Relaxed surfaces of Zn4MgO5 (Pna21)

Miller indices refer to the conventional cell with roughly a = 5.7 Å, b = 16.3 Å, c = 5.2 Å. A slab's termination, or an adsorbate's site, needn't be the most stable one. Unless it was free, the lattice is the bulk crystal's, which may come from another functional.

A (010) slab with OH added as an adsorbate (1 H, 4 Mg, 21 O and 16 Zn atoms, net moment 1 μB), relaxed in r2SCAN with the first 28 atoms held:
42
Lattice="5.1916 0 0 0 5.6138 0 0 0 28.908" pbc="T T F"
O 1.949 0.96 5.942
O 4.543 4.636 5.904
Zn 0.12 0.716 6.146
Zn 2.709 4.881 6.133
Mg 2.588 1.916 7.495
O 4.553 1.854 7.535
Zn 5.184 3.716 7.485
O 1.965 3.762 7.538
O 1.98 0.964 9.133
O 4.574 4.662 9.148
Zn 5.189 0.919 9.171
Zn 2.593 4.704 9.171
Zn 2.593 1.87 10.768
O 4.574 1.875 10.776
O 1.968 3.747 10.775
Mg 5.186 3.738 10.766
O 1.971 0.938 12.392
Zn 5.176 0.932 12.398
Zn 2.596 4.681 12.398
O 4.574 4.671 12.383
Zn 2.596 1.874 14.01
O 4.574 1.864 14.025
O 1.971 3.744 14.016
Zn 5.176 3.739 14.01
O 1.968 0.94 15.633
Mg 5.186 0.932 15.642
Zn 2.593 4.676 15.64
O 4.574 4.681 15.632
Zn 2.591 1.906 17.226
O 4.565 1.892 17.228
Zn 0.022 3.749 17.239
O 2.004 3.779 17.313
O 4.56 4.748 18.773
O 1.925 0.93 18.857
Zn 5.142 0.997 18.896
Mg 2.585 4.709 19.003
Zn 2.643 1.953 20.283
O 4.494 1.992 20.432
O 1.677 3.587 20.429
Zn 4.985 3.838 20.48
O 3.521 4.926 21.188
H 3.074 4.607 21.979

A (010) slab (4 Mg, 20 O and 16 Zn atoms), relaxed in HSE06+D4 with the first 28 atoms held:
40
Lattice="5.1916 0 0 0 5.6138 0 0 0 28.908" pbc="T T F"
O 1.949 0.96 5.942
O 4.543 4.636 5.904
Zn 0.12 0.716 6.146
Zn 2.709 4.881 6.133
Mg 2.588 1.916 7.495
O 4.553 1.854 7.535
Zn 5.184 3.716 7.485
O 1.965 3.762 7.538
O 1.98 0.964 9.133
O 4.574 4.662 9.148
Zn 5.189 0.919 9.171
Zn 2.593 4.704 9.171
Zn 2.593 1.87 10.768
O 4.574 1.875 10.776
O 1.968 3.747 10.775
Mg 5.186 3.738 10.766
O 1.971 0.938 12.392
Zn 5.176 0.932 12.398
Zn 2.596 4.681 12.398
O 4.574 4.671 12.383
Zn 2.596 1.874 14.01
O 4.574 1.864 14.025
O 1.971 3.744 14.016
Zn 5.176 3.739 14.01
O 1.968 0.94 15.633
Mg 5.186 0.932 15.642
Zn 2.593 4.676 15.64
O 4.574 4.681 15.632
Zn 2.596 1.896 17.23
O 4.575 1.856 17.25
Zn -0.001 3.723 17.228
O 1.981 3.767 17.269
O 1.97 0.949 18.857
Zn 5.188 0.905 18.906
Mg 2.592 4.721 18.896
O 4.553 4.66 18.86
Zn 2.709 2.065 20.266
Zn 0.119 3.532 20.255
O 1.953 3.762 20.441
O 4.545 1.835 20.479

A (010) slab with OH added as an adsorbate (1 H, 4 Mg, 21 O and 16 Zn atoms, net moment 1 μB), relaxed in HSE06+D4 with the first 28 atoms held:
42
Lattice="5.1916 0 0 0 5.6138 0 0 0 28.908" pbc="T T F"
O 1.949 0.96 5.942
O 4.543 4.636 5.904
Zn 0.12 0.716 6.146
Zn 2.709 4.881 6.133
Mg 2.588 1.916 7.495
O 4.553 1.854 7.535
Zn 5.184 3.716 7.485
O 1.965 3.762 7.538
O 1.98 0.964 9.133
O 4.574 4.662 9.148
Zn 5.189 0.919 9.171
Zn 2.593 4.704 9.171
Zn 2.593 1.87 10.768
O 4.574 1.875 10.776
O 1.968 3.747 10.775
Mg 5.186 3.738 10.766
O 1.971 0.938 12.392
Zn 5.176 0.932 12.398
Zn 2.596 4.681 12.398
O 4.574 4.671 12.383
Zn 2.596 1.874 14.01
O 4.574 1.864 14.025
O 1.971 3.744 14.016
Zn 5.176 3.739 14.01
O 1.968 0.94 15.633
Mg 5.186 0.932 15.642
Zn 2.593 4.676 15.64
O 4.574 4.681 15.632
Zn 2.601 1.902 17.216
O 4.573 1.887 17.223
Zn 0.018 3.745 17.232
O 2 3.768 17.294
O 1.952 0.93 18.847
O 4.563 4.743 18.775
Zn 5.171 0.993 18.887
Mg 2.595 4.711 18.932
Zn 2.71 1.916 20.278
O 4.557 1.977 20.444
O 1.769 3.609 20.406
Zn 4.997 3.827 20.457
O 3.459 4.867 21.221
H 3.064 4.571 22.044
